Relaxed structures: P63/mmc C(0001) on Fm-3m Al(111)

4 cells of C(0001) on 3 of Al(111), with [2-1-10] along [1-21]; the film is strained by −0.8% and −0.8% in the plane and +0.3% along its normal. The learned potential PET-MAD placed the film on the substrate, for up to three pairs of terminations. DFT then relaxed up to 6 Å on each side of the interface, with the rest of the substrate held and the rest of the film rigid, and the same atoms of each slab alone.

The interface (Al18C32), relaxed in r2SCAN+rVV10:
50
Lattice="0 4.8717 0 -4.219 -2.4359 0 0 0 38.4" pbc="T T F"
Al -1.408 0.803 6.521
Al -2.814 3.239 6.521
Al -0.002 3.239 6.521
Al -4.217 -0.816 8.839
Al -2.811 1.62 8.839
Al -1.405 4.056 8.839
Al -2.813 0 11.136
Al 0 0 11.136
Al -1.406 2.436 11.136
Al -2.813 -1.624 13.432
Al -1.406 0.812 13.432
Al 0 3.248 13.432
Al -4.208 -0.814 15.752
Al -2.805 1.623 15.752
Al -1.398 4.061 15.751
Al -2.818 0.013 18.087
Al -0.005 0.012 18.09
Al -1.409 2.449 18.065
C -4.158 -2.352 21.64
C -2.048 -1.135 21.639
C -4.158 0.084 21.639
C -2.751 0.085 21.638
C -2.048 1.302 21.64
C -0.641 1.304 21.639
C -2.75 2.521 21.64
C -0.641 3.739 21.639
C -4.123 -2.345 24.938
C -3.421 -1.129 24.938
C -2.014 -1.127 24.937
C -4.123 0.091 24.937
C -1.311 0.089 24.938
C -3.42 1.307 24.937
C -2.013 1.309 24.937
C -1.311 2.525 24.937
C -4.11 -2.342 28.287
C -2 -1.124 28.287
C -4.11 0.094 28.287
C -2.703 0.094 28.287
C -2 1.312 28.287
C -0.594 1.311 28.287
C -2.703 2.529 28.287
C -0.594 3.747 28.287
C -4.118 -2.362 31.803
C -3.415 -1.144 31.802
C -2.009 -1.144 31.803
C -4.118 0.074 31.803
C -1.305 0.074 31.802
C -3.415 1.292 31.802
C -2.009 1.292 31.803
C -1.305 2.51 31.802

The strained slab of P63/mmc C(0001) alone (C32), relaxed in r2SCAN+rVV10:
32
Lattice="0 4.8717 0 -4.219 -2.4359 0 0 0 24" pbc="T T F"
C -4.168 -2.382 6.801
C -2.059 -1.164 6.801
C -4.168 0.054 6.8
C -2.76 0.056 6.8
C -2.059 1.272 6.8
C -0.651 1.274 6.8
C -2.76 2.492 6.8
C -0.651 3.71 6.8
C -4.127 -2.37 10.271
C -3.426 -1.155 10.271
C -2.018 -1.153 10.271
C -4.128 0.065 10.271
C -1.316 0.063 10.271
C -3.426 1.281 10.271
C -2.018 1.283 10.271
C -1.316 2.499 10.271
C -4.105 -2.361 13.734
C -1.996 -1.143 13.734
C -4.105 0.075 13.734
C -2.699 0.075 13.734
C -1.996 1.293 13.734
C -0.589 1.293 13.734
C -2.699 2.511 13.734
C -0.589 3.728 13.734
C -3.41 -1.162 17.249
C -4.114 0.055 17.25
C -1.301 0.055 17.249
C -3.41 1.273 17.249
C -2.004 1.273 17.25
C -4.114 2.491 17.25
C -1.301 2.491 17.249
C -2.004 3.709 17.25
